Relaxed structures from a DFT study of interstitial H near the interface of Hf0.5Zr0.5O2/SiO2 on Si(001)

They can include metastable forms and reference structures, such as a clean host or a free molecule. Learned potentials proposed many of the starting structures, and made any amorphous part.

A periodic cell (H5Hf17O130Si122Zr16, charge -1), relaxed in r2SCAN:
290
Lattice="10.8885 0 0 0 10.8885 0 1.0861 -0.355 38.0228" pbc="T T T"
O 2.86 2.737 0.166
O 8.33 8.124 0.23
Si 4.041 3.862 0.284
Si 9.475 9.278 0.262
Si 1.597 1.737 0.416
Si 2.03 7.063 0.359
Si 4.129 9.409 0.43
Si 7.519 1.801 0.546
Si 7.218 6.974 0.509
Si 9.194 3.584 0.599
Si 0.26 8.152 1.534
Si 2.838 0.063 1.622
Si 5.688 2.785 1.645
Si 8.494 0.03 1.71
Si 3.038 5.473 1.716
Si 8.325 5.385 1.806
Si 5.648 8.2 1.753
Si 0.108 2.768 1.856
Si 4.286 1.387 2.979
Si 9.803 6.8 2.998
Si 1.542 9.533 2.999
Si 1.571 4.165 3.069
Si 4.351 6.808 3.132
Si 7.049 9.582 3.05
Si 9.79 1.3 3.197
Si 6.938 4.103 3.161
Si 5.64 0.032 4.389
Si 2.939 2.746 4.378
Si 8.357 2.708 4.449
Si 0.226 5.493 4.445
Si 2.921 8.192 4.393
Si 8.418 8.171 4.371
Si 5.654 5.468 4.536
Si 0.265 10.838 4.494
Si 1.615 1.375 5.79
Si 6.989 1.364 5.793
Si 4.26 4.085 5.809
Si 9.742 4.094 5.782
Si 1.578 6.847 5.791
Si 7.068 6.839 5.807
Si 4.295 9.546 5.77
Si 9.745 9.5 5.802
Si 8.369 -0.004 7.124
Si 0.222 2.728 7.139
Si 5.642 2.731 7.149
Si 2.918 5.473 7.146
Si 5.67 8.191 7.145
Si 2.958 0.02 7.166
Si 8.399 5.451 7.171
Si 0.213 8.16 7.173
Si 4.319 1.38 8.536
Si 9.724 1.361 8.487
Si 1.568 4.114 8.504
Si 7.005 4.083 8.509
Si 4.302 6.809 8.504
Si 9.75 6.807 8.549
Si 1.577 9.53 8.51
Si 7.034 9.545 8.517
Si 11.061 -0.023 9.845
Si 5.698 0.024 9.882
Si 8.352 2.705 9.865
Si 2.958 2.782 9.854
Si 5.653 5.444 9.877
Si 11.101 5.439 9.9
Si 2.956 8.179 9.869
Si 8.372 8.173 9.895
Si 1.563 1.379 11.094
Si 9.686 4.08 11.216
Si 1.589 6.818 11.232
Si 6.994 6.81 11.244
Si 4.357 9.535 11.213
Si 7.031 1.357 11.304
Si 4.322 4.103 11.291
Si 9.71 9.534 11.285
Si 2.969 0.082 12.422
Si 11.06 2.65 12.459
Si 2.966 5.512 12.624
Si 8.339 5.451 12.602
Si 5.682 8.18 12.649
Si 11.113 8.167 12.598
Si 8.332 -0.042 12.716
Si 5.682 2.726 12.68
Si 1.531 4.037 13.734
Si 1.671 9.602 13.767
Si 4.281 1.307 13.952
Si 9.782 1.319 13.959
Si 9.735 6.807 13.955
Si 7.013 4.112 14.065
Si 4.256 6.917 14.066
Si 7.004 9.477 14.175
Si 2.627 2.513 15.091
Si 10.939 5.175 15.102
Si 0.558 0.174 15.189
Si 8.723 2.953 15.238
Si 3.28 8.769 15.246
Si 5.843 5.763 15.34
Si 5.097 10.396 15.264
Si 8.244 7.842 15.483
O 1.568 1.384 15.621
O 9.846 4.073 15.698
O 7.06 6.761 15.781
H 0.849 5.806 16.174
O 3.054 3.324 16.427
O 8.176 2.177 16.566
O 11.204 10.239 16.586
H 5.374 -0.057 16.663
O 5.086 5.426 16.738
O 2.49 8.645 16.705
O 8.918 8.106 16.958
Si 1.289 9.358 17.569
O 6.474 3.584 17.875
Si 2.58 3.378 17.981
O 10.026 5.917 17.978
Si 7.844 2.735 18.06
O 1.057 3.98 18.075
Si 5.301 4.666 18.148
Si 9.784 7.506 18.214
O 11.228 8.237 18.238
O 9.219 3.487 18.52
O 2.661 1.894 18.585
O 3.816 4.211 18.65
Si 10.498 4.509 18.662
O 1.978 10.261 18.712
O 7.401 1.562 19.047
O 5.926 5.597 19.306
Si 2.071 0.757 19.564
O 8.994 7.745 19.627
O 11.454 1.255 19.923
O 6.627 10.113 20.011
O 10.74 4.778 20.221
Si 7.512 0.568 20.318
O 9.115 0.266 20.418
Si 6.375 5.224 20.828
O 2.949 0.585 20.896
Si 10.367 1.027 21.078
O 7.826 4.567 21.058
Si 9.209 8.017 21.227
O 5.285 4.172 21.445
Hf 5.992 8.838 21.365
O 6.378 6.697 21.52
O 10.415 8.962 21.524
O 7.11 1.2 21.733
O 3.266 5.762 21.703
Zr 9.717 4.477 21.843
O 10.014 2.422 21.891
O 4.138 8.241 21.852
O 7.882 8.613 22.048
O 9.342 6.614 22.081
O 2.865 3.142 22.183
Si 3.898 4.367 22.226
O 1.551 7.674 22.188
O 10.988 0.284 22.377
Si 3.033 7.197 22.402
O 5.414 10.285 22.648
Hf 3.158 1.044 22.826
Zr 0.693 9.231 23.138
O 11.303 4.793 23.16
O 2.581 9.968 23.294
Zr 7.589 6.65 23.368
Hf 6.603 0.856 23.65
O 4.899 1.937 23.604
O 1.587 1.824 23.755
O 6.443 5.017 23.81
O 3.844 4.591 23.885
O 8.855 4.897 23.946
Hf 10.425 1.565 23.994
O 8.423 2.005 24.057
O 3.366 7.214 24.07
O 5.888 7.637 24.081
Hf 1.852 3.831 24.213
Zr 4.458 9.226 24.22
O 11.486 7.851 24.71
Zr 10.445 6.035 24.761
O 8.766 7.492 24.794
O 10.614 10.65 24.798
Hf 5.032 5.933 25.011
O 6.204 10.188 25.009
O 3.665 0.353 25.096
Zr 7.49 3.659 25.09
O 10.99 3.1 25.301
O 1.41 5.494 25.481
O 6.568 1.745 25.579
Zr 4.538 2.223 25.77
O 2.685 3.038 25.952
O 5.548 4.054 25.982
Hf 2.143 7.338 26.07
O 3.659 8.795 26.085
O 6.798 6.178 26.251
O 9.81 6.002 26.637
O 3.774 6.081 26.553
O 8.614 9.733 26.572
Hf 8.292 7.582 26.784
Hf 10.508 10.464 26.843
O 1.425 0.819 26.918
O 1.241 9.152 26.925
O 7.996 3.78 26.981
Zr 2.994 10.516 26.959
Zr 6.84 10.535 27.002
O 9.905 1.491 27.119
Hf 0.922 2.767 27.214
O 6.336 8.568 27.328
O 4.64 0.949 27.409
Zr 6.486 4.99 27.956
O 1.885 6.905 28.106
O 9.965 7.938 28.073
O 7.217 1.269 28.225
O 10.382 3.956 28.269
Hf 8.851 2.545 28.445
O 2.229 3.83 28.388
O 4.873 3.735 28.525
Zr 3.406 5.548 28.576
O 8.031 6.229 28.564
Hf 9.955 5.898 28.803
O 5.249 6.466 28.88
O 2.73 9.735 28.948
H 7.402 9.82 28.854
O 10.594 10.364 28.936
Zr 11.694 8.543 29.046
Zr 5.572 1.953 29.263
O 0.904 1.902 29.421
Hf 5.973 8.531 29.373
O 7.286 3.544 29.49
O 5.361 10.557 29.648
O 3.702 1.537 29.988
O 11.042 6.965 30.21
Hf 2.343 3.006 30.257
O 9.239 1.912 30.352
O 2.914 5.136 30.46
O 7.376 7.996 30.554
Hf 3.59 10.368 30.573
Zr 10.869 0.524 30.657
O 9.532 4.712 30.821
O 4.523 8.556 30.954
O 0.892 9.39 30.978
O 5.825 2.556 31.334
Zr 7.908 3.282 31.479
O 1.946 0.877 31.696
O 1.038 3.721 31.711
Si 10.571 4.543 32.032
Si 7.708 8.389 32.067
O 3.473 3.388 32.165
O 7.098 4.985 32.201
Hf 11.164 7.894 32.22
O 2.414 7.25 32.3
O 7.455 9.967 32.334
O 9.868 0.134 32.385
O 9.183 7.889 32.386
Zr 2.513 5.214 32.54
Si 4.811 2.625 32.604
O 7.777 1.727 32.722
O 11.225 5.845 32.721
O 3.216 9.856 32.767
Si 8.378 0.26 32.985
O 4.263 1.144 33.008
O 4.739 5.967 33.035
O 6.505 7.639 32.964
Hf 4.102 7.988 32.965
Si 2.752 0.49 33.068
O 9.775 3.619 33.153
Si 6.38 5.973 33.222
O 5.425 3.348 33.94
O 11.231 8.734 34.03
O 1.941 0.781 34.407
O 2.443 5.244 34.515
O 8.211 0.061 34.613
O 7.194 5.834 34.639
Si 9.993 3.445 34.799
O 3.449 7.667 34.865
O 11.515 2.889 35.163
O 8.805 2.503 35.329
O 3.485 2.56 35.442
O 9.651 4.907 35.394
O 9.292 7.463 35.362
Si 1.961 1.96 35.523
Si 5.11 2.822 35.458
Si 2.488 6.516 35.508
Si 10.783 8.154 35.451
Si 7.807 1.251 35.623
O 6.198 1.601 35.621
Si 8.506 6.062 35.574
O 11.871 7.029 35.86
O 5.44 3.827 36.71
O 10.806 9.249 36.695
O 1.869 1.276 36.999
O 2.933 5.931 36.971
O 8.163 0.792 37.131
O 7.89 5.999 37.083
H 10.783 3.663 37.304
H 5.872 9.631 37.251
O 4.129 7.925 37.981

A periodic cell (H5Hf17O130Si122Zr16, charge -1), relaxed in r2SCAN:
290
Lattice="10.8885 0 0 0 10.8885 0 1.0861 -0.355 38.0228" pbc="T T T"
O 2.85 2.725 0.185
O 8.316 8.117 0.225
Si 4.025 3.855 0.316
Si 9.458 9.274 0.261
Si 1.583 1.724 0.414
Si 2.007 7.045 0.358
Si 4.108 9.39 0.42
Si 7.21 6.958 0.492
Si 7.507 1.803 0.557
Si 9.183 3.581 0.597
Si 0.245 8.146 1.533
Si 2.826 0.05 1.617
Si 8.48 0.026 1.712
Si 5.677 2.78 1.664
Si 3.018 5.468 1.73
Si 5.636 8.186 1.738
Si 8.314 5.38 1.805
Si 0.096 2.761 1.852
Si 4.272 1.375 2.981
Si 9.79 6.795 2.998
Si 1.53 9.525 2.998
Si 7.033 9.571 3.043
Si 1.554 4.155 3.074
Si 4.341 6.806 3.132
Si 9.779 1.295 3.196
Si 6.93 4.102 3.168
Si 5.63 0.022 4.388
Si 2.928 2.738 4.379
Si 0.213 5.489 4.447
Si 2.913 8.19 4.393
Si 8.406 8.167 4.368
Si 8.35 2.705 4.451
Si 5.645 5.468 4.538
Si 0.256 10.835 4.492
Si 1.606 1.371 5.792
Si 6.98 1.359 5.79
Si 4.251 4.08 5.807
Si 9.733 4.091 5.784
Si 1.569 6.843 5.79
Si 7.059 6.837 5.808
Si 4.285 9.542 5.771
Si 9.735 9.497 5.799
Si 8.363 -0.006 7.122
Si 0.215 2.727 7.14
Si 5.636 2.729 7.146
Si 2.911 5.47 7.144
Si 5.663 8.19 7.146
Si 2.951 0.018 7.167
Si 8.392 5.45 7.171
Si 0.206 8.158 7.17
Si 4.314 1.379 8.535
Si 9.718 1.359 8.486
Si 1.563 4.113 8.504
Si 7 4.082 8.508
Si 4.296 6.807 8.502
Si 9.745 6.807 8.548
Si 1.571 9.528 8.508
Si 7.029 9.545 8.516
Si 11.058 -0.021 9.842
Si 5.695 0.025 9.881
Si 8.349 2.706 9.864
Si 2.956 2.784 9.852
Si 5.65 5.445 9.875
Si 11.098 5.441 9.899
Si 2.952 8.179 9.867
Si 8.369 8.175 9.892
Si 1.563 1.379 11.091
Si 9.685 4.081 11.213
Si 1.587 6.82 11.232
Si 6.991 6.813 11.24
Si 4.354 9.535 11.212
Si 7.029 1.359 11.302
Si 4.319 4.105 11.29
Si 9.708 9.536 11.282
Si 2.968 0.084 12.42
Si 11.063 2.655 12.455
Si 2.967 5.516 12.623
Si 8.339 5.456 12.597
Si 5.682 8.182 12.647
Si 11.113 8.172 12.596
Si 8.332 -0.038 12.713
Si 5.681 2.73 12.677
Si 1.534 4.041 13.732
Si 1.67 9.606 13.768
Si 4.282 1.311 13.949
Si 9.735 6.813 13.949
Si 9.786 1.323 13.952
Si 7.013 4.118 14.059
Si 4.257 6.92 14.067
Si 7.005 9.481 14.172
Si 2.63 2.519 15.09
Si 10.942 5.184 15.094
Si 0.56 0.181 15.19
Si 8.73 2.963 15.222
Si 3.283 8.775 15.245
Si 5.847 5.768 15.34
Si 5.099 10.401 15.26
Si 8.246 7.847 15.479
O 1.57 1.392 15.621
O 9.849 4.083 15.692
O 7.063 6.766 15.782
H 0.85 5.817 16.168
O 3.064 3.326 16.427
O 8.188 2.184 16.549
O 11.21 10.251 16.591
H 5.376 -0.052 16.659
O 5.095 5.428 16.742
O 2.499 8.658 16.709
O 8.924 8.113 16.953
Si 1.296 9.368 17.57
O 6.487 3.585 17.872
Si 7.859 2.737 18.043
Si 2.589 3.384 17.98
O 10.027 5.925 17.98
O 1.067 3.99 18.07
Si 5.314 4.666 18.148
Si 9.79 7.515 18.209
O 11.236 8.243 18.235
O 9.231 3.489 18.517
O 2.661 1.901 18.588
O 3.83 4.21 18.652
Si 10.506 4.516 18.657
O 1.982 10.266 18.721
O 7.419 1.543 19.008
O 5.945 5.594 19.307
Si 2.073 0.765 19.569
O 9.003 7.768 19.623
O 11.453 1.261 19.925
O 6.638 10.109 20.011
O 10.756 4.788 20.215
Si 7.513 0.576 20.295
O 9.113 0.285 20.444
Si 6.4 5.238 20.831
O 2.948 0.601 20.905
Si 10.374 1.044 21.089
O 7.851 4.584 21.07
Si 9.22 8.042 21.221
Hf 5.998 8.844 21.371
O 5.308 4.194 21.46
O 6.398 6.721 21.503
O 10.428 8.982 21.525
O 7.074 1.244 21.683
O 3.278 5.776 21.692
Zr 9.75 4.502 21.849
O 10.039 2.444 21.9
O 4.139 8.258 21.882
O 9.354 6.64 22.076
O 7.894 8.643 22.051
O 2.887 3.155 22.19
Si 3.915 4.385 22.23
O 1.554 7.683 22.195
O 10.995 0.295 22.384
Si 3.032 7.2 22.406
O 5.367 10.333 22.612
Hf 3.189 1.064 22.829
O 11.336 4.814 23.172
Zr 0.691 9.236 23.153
O 2.576 9.986 23.312
Zr 7.621 6.694 23.372
Hf 6.583 0.883 23.588
O 4.914 1.99 23.628
O 1.613 1.825 23.76
O 6.483 5.065 23.809
O 3.856 4.625 23.883
O 8.887 4.904 23.943
Hf 10.451 1.559 24.005
O 8.431 1.984 24.022
O 5.892 7.669 24.039
O 3.368 7.225 24.077
Hf 1.875 3.834 24.221
Zr 4.432 9.236 24.182
O 11.51 7.84 24.725
Zr 10.461 6.034 24.8
O 8.776 7.492 24.826
O 10.644 10.639 24.798
O 6.273 10.167 24.912
Zr 7.525 3.641 25.025
Hf 5.058 5.965 25.003
O 3.74 0.344 25.104
O 11.019 3.097 25.299
O 1.43 5.483 25.513
O 6.593 1.699 25.572
Zr 4.57 2.229 25.852
O 5.614 4.056 25.92
O 2.722 3.031 25.961
Hf 2.177 7.315 26.092
O 3.731 8.77 26.095
O 6.736 6.299 26.298
O 3.806 6.045 26.559
O 8.644 9.756 26.587
O 9.817 6.01 26.667
Hf 8.322 7.596 26.842
Zr 6.823 10.635 26.817
O 1.485 0.786 26.887
O 8.046 3.779 26.904
O 1.277 9.115 26.94
Hf 10.544 10.447 26.853
Zr 3.038 10.474 26.985
O 9.976 1.486 27.105
Hf 0.95 2.727 27.225
O 4.742 0.837 27.409
O 6.549 8.77 27.616
Zr 6.498 4.914 27.892
O 7.337 1.162 28.145
O 1.94 6.875 28.129
O 9.969 7.923 28.129
O 10.417 3.936 28.254
Hf 8.887 2.527 28.431
O 4.911 3.651 28.402
O 2.251 3.761 28.421
Zr 3.4 5.441 28.572
O 8.013 6.215 28.564
Hf 9.931 5.854 28.852
O 5.242 6.384 28.901
O 10.613 10.342 28.936
O 2.752 9.719 28.967
Zr 11.713 8.507 29.068
Zr 5.696 1.863 29.346
O 0.985 1.822 29.391
O 7.294 3.54 29.377
Hf 5.815 8.294 29.453
O 5.434 10.404 29.678
O 3.786 1.474 30.011
O 11.077 6.913 30.216
O 9.372 1.964 30.32
Hf 2.379 2.917 30.299
H 7.125 1.444 30.506
O 3.03 5.031 30.491
O 7.412 8.191 30.471
Hf 3.655 10.339 30.582
Zr 10.884 0.509 30.664
O 9.456 4.716 30.767
O 4.422 8.421 30.948
O 11.753 9.358 30.993
O 5.63 2.88 31.347
Zr 7.785 3.146 31.408
O 0.965 3.743 31.576
O 1.977 0.859 31.694
Si 10.484 4.508 31.977
Si 7.691 8.413 32.043
O 7.133 4.947 32.187
Hf 11.136 7.866 32.229
O 3.269 3.308 32.348
O 2.361 7.227 32.333
O 9.155 7.881 32.339
O 9.803 0.147 32.356
O 7.403 9.956 32.412
Zr 2.395 5.183 32.522
Si 4.731 2.715 32.666
O 11.147 5.802 32.7
O 7.683 1.719 32.792
O 3.293 9.86 32.758
O 6.491 7.594 32.858
Si 8.333 0.263 33.014
O 4.32 1.164 33.009
O 4.735 5.942 33.039
Hf 4.067 7.921 33.003
Si 2.814 0.496 33.066
O 9.779 3.555 33.123
Si 6.387 5.928 33.179
O 5.381 3.412 33.993
O 11.205 8.724 34.029
O 1.983 0.769 34.399
O 2.391 5.238 34.5
O 8.226 0.065 34.647
O 7.178 5.856 34.619
Si 9.99 3.433 34.768
O 3.414 7.643 34.887
O 11.511 2.867 35.15
O 8.808 2.511 35.348
O 9.649 4.908 35.338
O 9.268 7.466 35.355
Si 1.959 1.948 35.519
O 3.477 2.561 35.479
Si 5.098 2.841 35.495
Si 8.497 6.052 35.546
Si 2.444 6.489 35.515
Si 10.757 8.153 35.455
Si 7.801 1.267 35.635
O 6.195 1.625 35.63
O 11.837 7.022 35.871
O 10.787 9.25 36.695
O 5.429 3.837 36.751
O 1.857 1.26 36.997
O 2.894 5.903 36.977
O 8.141 0.802 37.146
O 7.902 5.971 37.066
H 5.846 9.612 37.238
H 10.762 3.662 37.298
O 4.11 7.902 37.974

A periodic cell (H5Hf17O130Si122Zr16, charge +1), relaxed in r2SCAN:
290
Lattice="10.8885 0 0 0 10.8885 0 1.0861 -0.355 38.0228" pbc="T T T"
O 2.843 2.739 0.119
O 8.303 8.102 0.161
Si 9.437 9.268 0.244
Si 4.024 3.861 0.291
Si 1.581 1.749 0.429
Si 1.982 7.053 0.395
Si 4.084 9.383 0.408
Si 7.495 1.792 0.531
Si 7.18 6.977 0.506
Si 9.168 3.579 0.589
Si 0.222 8.162 1.54
Si 2.813 0.054 1.604
Si 5.668 2.777 1.636
Si 8.468 0.024 1.695
Si 3.018 5.467 1.724
Si 5.617 8.207 1.744
Si 8.297 5.386 1.787
Si 0.086 2.778 1.856
Si 4.262 1.381 2.966
Si 9.77 6.8 2.992
Si 1.516 9.54 2.995
Si 7.024 9.583 3.042
Si 6.918 4.101 3.148
Si 1.549 4.166 3.074
Si 4.333 6.81 3.129
Si 9.769 1.297 3.183
Si 5.621 0.037 4.38
Si 2.921 2.744 4.371
Si 8.34 2.71 4.435
Si 0.205 5.503 4.44
Si 2.901 8.198 4.383
Si 8.393 8.174 4.364
Si 0.245 -0.042 4.489
Si 5.639 5.469 4.527
Si 1.599 1.38 5.785
Si 6.973 1.371 5.781
Si 4.244 4.087 5.799
Si 9.725 4.098 5.771
Si 7.05 6.842 5.8
Si 1.56 6.855 5.783
Si 9.726 9.505 5.793
Si 4.277 9.551 5.76
Si 8.356 0.006 7.113
Si 0.209 2.739 7.13
Si 5.631 2.739 7.139
Si 2.905 5.481 7.133
Si 5.656 8.199 7.135
Si 2.946 0.027 7.158
Si 8.388 5.459 7.162
Si 11.088 8.17 7.164
Si 4.311 1.388 8.525
Si 9.713 1.37 8.475
Si 1.558 4.125 8.493
Si 6.995 4.092 8.499
Si 4.29 6.818 8.492
Si 9.74 6.816 8.539
Si 1.566 9.539 8.501
Si 7.023 9.555 8.505
Si 11.054 -0.009 9.832
Si 2.953 2.795 9.839
Si 5.692 0.034 9.872
Si 8.347 2.718 9.853
Si 5.647 5.457 9.864
Si 11.097 5.454 9.889
Si 2.949 8.19 9.859
Si 8.366 8.188 9.881
Si 1.561 1.39 11.078
Si 9.684 4.094 11.201
Si 1.585 6.832 11.224
Si 6.989 6.827 11.228
Si 4.353 9.544 11.203
Si 7.029 1.37 11.291
Si 4.318 4.116 11.276
Si 9.706 9.549 11.272
Si 2.967 0.096 12.408
Si 11.063 2.667 12.44
Si 2.968 5.527 12.611
Si 8.342 5.475 12.582
Si 5.682 8.192 12.64
Si 11.112 8.189 12.587
Si 8.333 -0.024 12.705
Si 5.681 2.741 12.663
Si 1.533 4.052 13.718
Si 1.671 9.62 13.761
Si 4.285 1.321 13.935
Si 9.791 1.338 13.941
Si 9.736 6.829 13.941
Si 7.018 4.134 14.038
Si 4.259 6.926 14.059
Si 7.005 9.496 14.165
Si 2.634 2.529 15.069
Si 10.946 5.199 15.079
Si 0.568 0.203 15.181
Si 8.739 2.989 15.196
Si 3.287 8.783 15.229
Si 5.86 5.779 15.325
Si 5.098 10.413 15.25
Si 8.245 7.862 15.47
O 1.577 1.41 15.634
O 9.855 4.102 15.703
O 7.067 6.779 15.79
H 0.851 5.829 16.159
O 3.084 3.347 16.407
O 8.187 2.22 16.533
O 11.213 10.269 16.59
H 5.367 -0.041 16.653
O 5.128 5.421 16.744
O 2.502 8.659 16.703
O 8.916 8.12 16.965
Si 1.299 9.372 17.545
Si 2.61 3.397 17.948
Si 7.882 2.745 18.026
O 6.498 3.58 17.951
O 10.039 5.934 17.994
O 1.086 3.994 18.073
Si 5.322 4.669 18.145
Si 9.799 7.527 18.194
O 11.237 8.262 18.245
O 9.247 3.494 18.537
O 2.684 1.911 18.563
Si 10.524 4.519 18.629
O 3.838 4.217 18.657
O 1.983 10.262 18.719
O 7.492 1.525 18.988
O 5.932 5.604 19.33
Si 2.084 0.775 19.517
O 9.029 7.754 19.644
O 0.586 1.287 19.912
O 6.684 10.11 19.999
O 10.771 4.78 20.209
Si 7.557 0.579 20.273
O 9.144 0.263 20.489
Si 6.394 5.224 20.831
O 2.958 0.62 20.872
Si 10.415 1.042 21.077
O 7.855 4.607 21.122
Si 9.241 8.023 21.229
Hf 6.032 8.825 21.311
O 5.33 4.169 21.497
O 6.371 6.693 21.548
O 10.422 8.984 21.583
O 7.097 1.26 21.661
O 3.309 5.774 21.722
Zr 9.771 4.495 21.814
O 10.062 2.428 21.921
O 4.183 8.263 21.971
O 7.891 8.601 22.047
O 9.391 6.632 22.118
O 2.877 3.173 22.208
Si 3.935 4.379 22.249
O 1.585 7.69 22.216
O 11.076 0.304 22.372
Si 3.058 7.193 22.432
O 5.458 10.293 22.593
Hf 3.164 1.067 22.77
O 11.334 4.819 23.186
Zr 0.724 9.248 23.152
Zr 7.622 6.649 23.35
O 2.62 10.002 23.317
Hf 6.614 0.891 23.543
O 4.907 1.949 23.608
O 1.632 1.833 23.78
O 3.887 4.594 23.916
O 6.503 5.026 23.904
Hf 10.468 1.564 23.973
O 8.448 1.989 24.047
O 8.897 4.89 23.982
O 3.377 7.195 24.103
O 5.921 7.622 24.122
Zr 4.488 9.21 24.149
Hf 1.878 3.841 24.215
O 11.501 7.86 24.749
Zr 10.461 6.041 24.782
O 8.747 7.478 24.843
O 10.678 10.655 24.814
O 6.305 10.186 24.906
O 3.765 0.328 25.148
Zr 7.567 3.641 25.092
Hf 5.075 5.951 25.055
O 11.014 3.076 25.308
O 1.406 5.483 25.516
O 6.611 1.721 25.575
Zr 4.567 2.245 25.767
O 2.723 3.027 25.963
O 5.628 4.057 26.029
Hf 2.188 7.325 26.057
O 3.757 8.758 26.068
O 6.72 6.332 26.45
O 3.786 6.044 26.571
O 8.675 9.744 26.608
O 9.756 6.011 26.678
Zr 6.903 -0.183 26.774
Hf 8.341 7.605 26.832
Hf 10.589 10.443 26.854
O 1.521 0.776 26.992
O 8.017 3.799 27.016
O 1.356 9.136 26.981
Zr 3.123 10.481 26.957
O 9.957 1.459 27.142
Hf 0.947 2.713 27.204
O 4.756 0.932 27.42
O 6.457 8.936 27.661
Zr 6.509 4.935 27.996
O 1.853 6.81 28.067
O 10.004 7.935 28.119
O 7.301 1.167 28.261
O 10.421 3.936 28.261
O 2.248 3.733 28.396
Hf 8.9 2.525 28.481
Zr 3.359 5.429 28.547
O 4.909 3.738 28.557
O 8.049 6.263 28.749
Hf 10.016 5.867 28.826
O 5.152 6.509 28.918
O 3.226 9.444 28.921
Zr 0.903 8.483 29.032
O 10.677 10.313 28.953
Zr 5.604 1.843 29.317
Hf 5.394 8.479 29.318
O 0.881 1.887 29.449
O 7.314 3.49 29.494
H 7.65 7.312 29.839
O 5.42 -0.261 29.883
O 3.656 1.502 29.932
O 11.135 6.937 30.189
Hf 2.318 2.983 30.305
O 7.188 8.078 30.34
O 9.266 1.889 30.364
O 2.865 5.122 30.441
Zr 10.882 0.504 30.666
Hf 3.551 10.417 30.688
O 9.555 4.714 30.793
O 1.13 9.384 30.915
O 4.505 8.61 31.136
O 5.818 2.539 31.336
Zr 7.916 3.272 31.504
O 1.934 0.909 31.719
O 1.029 3.726 31.758
Si 7.682 8.393 31.928
Si 10.56 4.56 32.043
O 9.182 7.895 32.004
O 3.483 3.398 32.146
O 7.055 4.984 32.135
Hf 11.199 7.912 32.191
O 7.447 9.952 32.217
O 2.4 7.259 32.349
O 9.861 0.042 32.351
Si 4.808 2.622 32.612
Zr 2.512 5.214 32.568
O 7.795 1.686 32.668
O 11.2 5.883 32.705
O 3.138 9.874 32.847
O 6.571 7.607 32.851
Si 8.366 0.212 32.955
O 4.234 1.131 32.965
Si 2.708 0.52 33.125
O 9.723 3.65 33.135
O 4.723 6.012 33.053
Hf 4.032 8.005 33.116
Si 6.369 5.967 33.189
O 5.419 3.344 33.934
O 11.103 8.716 33.978
O 1.874 0.819 34.429
O 2.417 5.237 34.516
O 8.146 0.017 34.565
O 7.139 5.815 34.607
Si 9.946 3.445 34.804
O 3.357 7.655 34.947
O 11.483 2.93 35.137
O 8.774 2.453 35.253
O 9.194 7.458 35.283
O 3.459 2.575 35.395
O 9.571 4.897 35.388
Si 10.684 8.14 35.43
Si 1.924 2.006 35.549
Si 5.091 2.819 35.47
Si 7.771 1.214 35.605
O 6.165 1.578 35.582
Si 8.432 6.055 35.578
Si 2.388 6.482 35.561
O 11.754 6.982 35.779
O 5.431 3.825 36.7
O 10.758 9.231 36.654
O 1.834 1.315 37.004
O 2.801 5.904 37.012
O 8.149 0.775 37.099
O 7.815 6.012 37.071
H 5.814 9.593 37.212
H 10.745 3.646 37.283
O 4.094 7.884 37.951
